Relaxed structures: P-3m1 Nd2O2S(01-11) on Fd-3m Si(100)

2 cells of Nd2O2S(01-11) on 4 of Si(100), with [2-1-10] along [011]; the film is strained by +0.8% and −3.0% in the plane and +1.1% along its normal. The learned potential PET-MAD placed the film on the substrate, for up to three pairs of terminations. DFT then relaxed up to 6 Å on each side of the interface, with the rest of the substrate held and the rest of the film rigid, and the same atoms of each slab alone.

The interface (8 H, 24 Nd, 24 O, 12 S and 68 Si atoms), relaxed in r2SCAN+rVV10:
136
Lattice="3.8403 0 0 0 15.3612 0 0 0 56" pbc="T T F"
H 1.923 1.659 6.81
H 1.923 5.5 6.81
H 1.923 9.34 6.81
H 1.923 13.18 6.81
H 1.915 3.691 7.959
H 1.915 7.531 7.959
H 1.915 11.371 7.959
H 1.915 15.211 7.959
Si 1.92 2.223 8.183
Si 1.92 6.063 8.183
Si 1.92 9.904 8.183
Si 1.92 13.744 8.183
Si 3.839 1.895 9.475
Si 3.839 5.736 9.475
Si 3.839 9.576 9.475
Si 3.839 13.416 9.475
Si 0 3.818 10.831
Si 0 7.658 10.831
Si 0 11.498 10.831
Si 0 15.339 10.831
Si 1.92 0.002 12.187
Si 1.92 3.842 12.187
Si 1.92 7.683 12.187
Si 1.92 11.523 12.187
Si 1.92 1.92 13.542
Si 1.92 5.76 13.542
Si 1.92 9.601 13.542
Si 1.92 13.441 13.542
Si 0 1.92 14.899
Si 0 5.76 14.899
Si 0 9.601 14.899
Si 0 13.441 14.899
Si 0 0 16.257
Si 0 3.84 16.257
Si 0 7.681 16.257
Si 0 11.521 16.257
Si 1.92 0 17.615
Si 1.92 3.84 17.615
Si 1.92 7.681 17.615
Si 1.92 11.521 17.615
Si 1.92 1.92 18.973
Si 1.92 5.76 18.973
Si 1.92 9.601 18.973
Si 1.92 13.441 18.973
Si 0 1.92 20.33
Si 0 5.76 20.33
Si 0 9.601 20.33
Si 0 13.441 20.33
Si 0 0 21.688
Si 0 3.84 21.688
Si 0 7.681 21.688
Si 0 11.521 21.688
Si 1.92 0 23.046
Si 1.92 3.84 23.046
Si 1.92 7.681 23.046
Si 1.92 11.521 23.046
Si 1.92 1.92 24.404
Si 1.92 5.76 24.404
Si 1.92 9.601 24.404
Si 1.92 13.441 24.404
Si 0.001 1.954 25.765
Si 3.827 5.712 25.774
Si 3.84 9.638 25.765
Si 0.013 13.392 25.773
Si 3.772 7.675 27.031
Si 0.069 15.353 27.033
Si 3.734 3.829 27.235
Si 0.107 11.511 27.237
Si 1.999 0.058 28.384
Si 1.843 7.738 28.383
Si 1.788 3.776 28.689
Si 2.053 11.457 28.69
Si 1.25 5.887 29.678
Si 2.596 13.568 29.677
Si 1.816 1.776 29.927
Si 2.025 9.457 29.927
O 1.082 6.251 31.336
O 2.765 13.931 31.334
Nd 2.969 5.252 32.41
Nd 0.879 12.932 32.41
Nd 2.879 0.941 32.585
Nd 0.969 8.621 32.587
S 1.002 3.181 32.71
S 2.846 10.862 32.71
O 2.892 7.431 33.329
O 0.956 15.111 33.328
O 2.904 4.941 34.709
O 0.945 12.621 34.709
Nd 0.982 3.829 35.502
Nd 2.867 11.509 35.502
S 2.887 1.576 35.578
S 0.962 9.257 35.579
Nd 2.892 7.058 35.736
Nd 0.958 14.738 35.735
O 0.974 5.983 36.554
O 2.876 13.664 36.554
O 0.963 3.351 37.798
O 2.883 11.031 37.798
Nd 2.884 2.218 38.585
Nd 0.964 9.899 38.585
S 0.965 0.03 38.718
S 2.885 7.71 38.718
Nd 0.967 5.519 38.855
Nd 2.887 13.2 38.855
O 2.887 4.387 39.644
O 0.967 12.067 39.644
O 2.883 1.798 40.892
O 0.963 9.478 40.892
Nd 0.964 0.665 41.679
Nd 2.884 8.346 41.679
S 0.965 6.158 41.812
S 2.885 13.838 41.812
Nd 2.887 3.966 41.949
Nd 0.967 11.647 41.949
O 0.967 2.834 42.738
O 2.887 10.514 42.738
O 0.965 0.263 44.035
O 2.885 7.944 44.035
Nd 0.963 6.823 44.819
Nd 2.883 14.504 44.819
S 2.884 4.598 44.985
S 0.964 12.279 44.985
Nd 0.965 2.38 45.154
Nd 2.885 10.06 45.154
O 2.887 1.264 45.978
O 0.967 8.945 45.978
O 0.964 6.338 47.117
O 2.884 14.019 47.117
Nd 2.882 5.268 47.936
Nd 0.962 12.948 47.936
Nd 2.885 0.77 48.344
S 0.964 3.076 48.312
Nd 0.965 8.451 48.344
S 2.884 10.756 48.312
O 2.886 7.32 48.975
O 0.966 15 48.975

The strained slab of P-3m1 Nd2O2S(01-11) alone (24 Nd, 24 O and 12 S atoms), relaxed in r2SCAN+rVV10:
60
Lattice="3.8403 0 0 0 15.3612 0 0 0 30.72" pbc="T T F"
O 0.967 6.456 6.821
O 2.887 14.137 6.821
S 0.967 3.026 7.506
Nd 2.887 5.365 7.465
S 2.887 10.706 7.506
Nd 0.967 13.046 7.465
Nd 2.887 0.829 7.859
Nd 0.967 8.509 7.859
O 2.887 7.453 8.637
O 0.967 15.134 8.637
O 2.887 4.83 9.761
O 0.967 12.511 9.761
Nd 0.967 3.727 10.538
Nd 2.887 11.408 10.538
S 2.887 1.493 10.72
S 0.967 9.174 10.72
Nd 2.887 6.942 10.89
Nd 0.967 14.622 10.89
O 0.967 5.85 11.646
O 2.888 13.531 11.646
O 0.965 3.266 12.89
O 2.885 10.947 12.89
Nd 2.887 2.134 13.677
Nd 0.966 9.814 13.677
S 2.887 7.626 13.81
S 0.967 15.307 13.81
Nd 0.969 5.435 13.947
Nd 2.89 13.115 13.947
O 2.889 4.303 14.737
O 0.969 11.983 14.737
O 2.885 1.714 15.984
O 0.965 9.394 15.984
Nd 0.966 0.581 16.771
Nd 2.887 8.261 16.771
S 0.967 6.073 16.904
S 2.887 13.754 16.904
Nd 2.89 3.882 17.041
Nd 0.969 11.562 17.041
O 0.969 2.75 17.831
O 2.889 10.43 17.831
O 0.967 0.179 19.127
O 2.887 7.859 19.127
Nd 0.966 6.739 19.912
Nd 2.886 14.419 19.912
S 2.887 4.514 20.078
S 0.967 12.194 20.078
Nd 0.968 2.295 20.247
Nd 2.888 9.976 20.247
O 2.89 1.18 21.07
O 0.97 8.861 21.07
O 0.967 6.254 22.21
O 2.887 13.934 22.21
Nd 2.885 5.184 23.028
Nd 0.965 12.864 23.028
Nd 2.887 0.686 23.437
S 0.966 2.991 23.404
Nd 0.967 8.367 23.437
S 2.886 10.672 23.404
O 2.888 7.235 24.067
O 0.968 14.916 24.067
